Relaxed surfaces of NiCu (P4/mmm)

Miller indices refer to the conventional cell with roughly a = 2.5 Å, c = 3.5 Å. A slab's termination, or an adsorbate's site, needn't be the most stable one. Unless it was free, the lattice is the bulk crystal's, which may come from another functional.

A (101) slab with H2O added as an adsorbate (Cu20H2Ni20O, net moment 10.3 μB), relaxed in r2SCAN with the first 24 atoms held:
43
Lattice="4.9684 4.3169 0 -4.9684 4.3169 0 0 0 22.2667" pbc="T T F"
Cu -3.726 4.996 5.808
Cu -1.242 4.996 5.808
Cu 1.242 4.996 5.808
Cu 3.726 4.996 5.808
Ni -2.484 2.822 5.856
Ni 0 2.822 5.856
Ni 2.484 2.822 5.856
Ni 0 7.139 5.856
Ni 0 1.467 7.834
Ni -2.484 5.784 7.834
Ni 0 5.784 7.834
Ni 2.484 5.784 7.834
Cu -3.726 3.629 7.863
Cu -1.242 3.629 7.863
Cu 1.242 3.629 7.863
Cu 3.726 3.629 7.863
Ni 0 0.028 9.883
Cu -1.242 2.187 9.883
Cu 1.242 2.187 9.883
Ni -2.484 4.345 9.883
Ni 0 4.345 9.883
Ni 2.484 4.345 9.883
Cu -1.242 6.504 9.883
Cu 1.242 6.504 9.883
Ni -2.484 2.91 11.919
Ni 2.482 2.907 11.923
Cu -3.738 5.069 11.926
Cu -1.241 5.062 11.893
Cu 1.24 5.06 11.892
Cu 3.738 5.07 11.919
Ni 0.002 7.224 11.925
Ni 0.001 2.895 11.952
Cu -1.252 3.697 13.937
Cu 1.25 3.698 13.945
Cu 3.723 3.67 13.941
Ni -2.469 5.86 13.898
Ni 0.001 5.851 13.907
Ni 2.467 5.859 13.885
Ni 0.004 1.534 14.049
Cu -3.721 3.669 13.954
O -0.076 1.476 16.165
H -0.525 0.636 16.34
H -0.733 2.162 16.35

A (101) slab with NH3 added as an adsorbate (Cu20H3NNi20, net moment 10 μB), relaxed in r2SCAN with the first 24 atoms held:
44
Lattice="4.9684 4.3169 0 -4.9684 4.3169 0 0 0 22.2667" pbc="T T F"
Cu -3.726 4.996 5.808
Cu -1.242 4.996 5.808
Cu 1.242 4.996 5.808
Cu 3.726 4.996 5.808
Ni -2.484 2.822 5.856
Ni 0 2.822 5.856
Ni 2.484 2.822 5.856
Ni 0 7.139 5.856
Ni 0 1.467 7.834
Ni -2.484 5.784 7.834
Ni 0 5.784 7.834
Ni 2.484 5.784 7.834
Cu -3.726 3.629 7.863
Cu -1.242 3.629 7.863
Cu 1.242 3.629 7.863
Cu 3.726 3.629 7.863
Ni 0 0.028 9.883
Cu -1.242 2.187 9.883
Cu 1.242 2.187 9.883
Ni -2.484 4.345 9.883
Ni 0 4.345 9.883
Ni 2.484 4.345 9.883
Cu -1.242 6.504 9.883
Cu 1.242 6.504 9.883
Ni -2.483 2.91 11.919
Ni 2.482 2.909 11.919
Cu -3.742 5.073 11.928
Cu -1.241 5.06 11.893
Cu 1.24 5.06 11.892
Cu 3.741 5.073 11.928
Ni 0 7.225 11.925
Ni -0.001 2.892 11.954
Cu -3.722 3.666 13.947
Cu -1.254 3.694 13.941
Cu 1.251 3.693 13.941
Cu 3.72 3.666 13.947
Ni 0 5.845 13.908
Ni -2.465 5.857 13.888
Ni 2.461 5.857 13.886
Ni -0.003 1.527 14.102
N -0.032 1.453 16.123
H 0.753 0.911 16.472
H -0.892 1.026 16.454
H 0.03 2.395 16.495
